Relaxed structures: Fm-3m LaS(100) on Pmna PdP2O6(010)

3 cells of LaS(100) on 1 of PdP2O6(010), with [011] along [001]; the film is strained by +0.8% and +0.0% in the plane and +0.0% along its normal. The learned potential PET-MAD placed the film on the substrate, for up to three pairs of terminations. DFT then relaxed up to 6 Å on each side of the interface, with the rest of the substrate held and the rest of the film rigid, and the same atoms of each slab alone.

The interface (12 La, 60 O, 20 P, 10 Pd and 12 S atoms), relaxed in r2SCAN+rVV10:
114
Lattice="4.148 0 0 0 12.543 0 0 0 50.4" pbc="T T F"
O 3.577 1.114 7.347
O 2.644 5.205 7.421
O 1.051 3.144 7.483
P 0.037 2.129 8.197
P 2.053 4.141 8.228
O 3.125 3.135 8.863
O 0.863 1.599 9.405
O 1.225 4.637 9.45
Pd 0.08 0.106 10.357
Pd 2.007 6.159 10.35
O 2.776 7.687 11.487
O 3.44 11.132 11.495
O 3.34 1.437 11.592
O 2.895 4.84 11.608
O 1.038 3.137 11.923
O 1.035 9.409 11.891
P 4.144 2.166 12.628
P 2.08 4.105 12.631
P 2.069 8.413 12.586
P 0.002 10.401 12.589
O 3.108 9.408 13.281
O 3.111 3.134 13.362
O 0.767 1.421 13.666
O 1.307 4.851 13.666
O 1.307 7.692 13.666
O 0.767 11.122 13.666
Pd 0 0 14.843
Pd 2.074 6.271 14.843
O 3.381 1.421 16.02
O 2.841 4.851 16.02
O 2.841 7.692 16.02
O 3.381 11.122 16.02
O 1.037 3.136 16.367
O 1.037 9.407 16.367
P 0 2.156 17.071
P 2.074 4.116 17.071
P 2.074 8.427 17.071
P 0 10.387 17.071
O 3.111 3.136 17.774
O 3.111 9.407 17.774
O 0.767 1.421 18.122
O 1.307 4.851 18.122
O 1.307 7.692 18.122
O 0.767 11.122 18.122
Pd 0 0 19.299
Pd 2.074 6.271 19.299
O 3.381 1.421 20.476
O 2.841 4.851 20.476
O 2.841 7.692 20.476
O 3.381 11.122 20.476
O 1.037 3.136 20.824
O 1.037 9.407 20.824
P 0 2.156 21.527
P 2.074 4.116 21.527
P 2.074 8.427 21.527
P 0 10.387 21.527
O 3.111 3.136 22.23
O 3.111 9.407 22.23
O 0.767 1.421 22.578
O 1.307 4.851 22.578
O 1.307 7.692 22.578
O 0.767 11.122 22.578
Pd 0 0 23.755
Pd 2.074 6.271 23.755
O 2.833 7.678 24.946
O 3.382 11.139 24.947
O 3.387 1.404 24.954
O 2.834 4.869 24.958
O 1.032 9.409 25.246
O 1.037 3.135 25.257
P 0.009 2.16 25.988
P 2.064 4.111 25.99
P 2.057 8.43 25.986
P 0.007 10.386 25.988
O 3.111 3.135 26.695
O 3.105 9.408 26.688
O 0.767 1.474 27.081
O 1.304 4.792 27.084
O 1.282 7.727 27.053
O 0.779 11.087 27.058
Pd 4.133 0.052 28.271
Pd 2.059 6.221 28.28
O 2.767 7.602 29.614
O 3.394 11.226 29.602
O 0.999 9.408 29.889
P 2.031 8.42 30.6
P 4.122 10.407 30.594
O 3.072 9.421 31.279
O 1.347 7.74 31.761
O 0.663 11.086 31.753
La 1.037 7.279 34.012
La 1.045 11.475 34.007
S 3.115 1.028 34.136
S 3.114 5.181 34.131
La 1.041 3.104 34.282
S 3.116 9.376 34.339
S 1.042 7.282 37.002
S 1.041 11.468 37
La 3.115 1.036 37.149
S 1.041 3.104 37.083
La 3.115 5.172 37.148
La 3.115 9.375 37.21
S 3.114 1.014 40.01
La 1.042 3.104 40.019
S 3.114 5.194 40.01
La 1.042 7.285 40.019
S 3.114 9.376 40.01
La 1.042 11.466 40.019
La 3.114 1.015 42.811
La 3.114 5.196 42.811
La 3.114 9.377 42.811
S 1.041 3.105 43.057
S 1.041 7.286 43.057
S 1.041 11.467 43.057

The strained slab of Fm-3m LaS(100) alone (12 La and 12 S atoms), relaxed in r2SCAN+rVV10:
24
Lattice="4.148 0 0 0 12.543 0 0 0 22.4" pbc="T T F"
S 3.121 1.011 6.711
S 3.121 5.192 6.711
S 3.121 9.373 6.711
La 1.047 3.102 6.967
La 1.047 7.282 6.967
La 1.047 11.463 6.967
La 3.122 1.01 9.755
S 1.047 3.099 9.754
La 3.122 5.189 9.755
S 1.047 7.28 9.754
La 3.122 9.371 9.756
S 1.047 11.462 9.754
S 3.121 1.007 12.652
La 1.049 3.098 12.661
S 3.121 5.188 12.652
La 1.049 7.279 12.661
S 3.121 9.369 12.652
La 1.049 11.46 12.661
La 3.121 1.009 15.453
La 3.121 5.19 15.453
La 3.121 9.371 15.453
S 1.048 3.099 15.699
S 1.048 7.28 15.699
S 1.048 11.461 15.699
